Relaxed crystal structures

ZnCo4O5 (I-4), relaxed in r2SCAN+U:
{"group": "I-4", "cell": {"a": 7.214, "c": 4.564}, "sites": [["Zn", "2a", 0, 0, 0], ["Co", "8g", 0.3996, 0.1999, -0.0006], ["O", "2c", 0, 0.5, 0.25], ["O", "8g", 0.1992, 0.0995, 0.2491]]}

ZnCo2O3 (Cmc21), relaxed in r2SCAN+U:
{"group": "Cmc2_1", "cell": {"a": 9.749, "b": 5.627, "c": 5.211}, "sites": [["Zn", "4a", 0, 0.3341, 0], ["Co", "8b", 0.3333, 0.3336, -0.0018], ["O", "4a", 0, 0.3347, 0.3795], ["O", "8b", 0.3343, 0.332, 0.3817]]}

CoOF (P42/m), relaxed in r2SCAN+U:
{"group": "P4_2/m", "cell": {"a": 6.394, "c": 3.042}, "sites": [["Co", "4j", 0.7686, 0.2348, 0], ["O", "4j", 0.0466, 0.2592, 0], ["F", "4j", 0.4524, 0.2621, 0]]}

CoOF (Pmn21), relaxed in r2SCANh:
{"group": "Pmn2_1", "cell": {"a": 3.032, "b": 4.502, "c": 4.541}, "sites": [["Co", "2a", 0, 0.2899, 0], ["O", "2a", 0, 0.5501, 0.2888], ["F", "2a", 0, 0.957, 0.691]]}
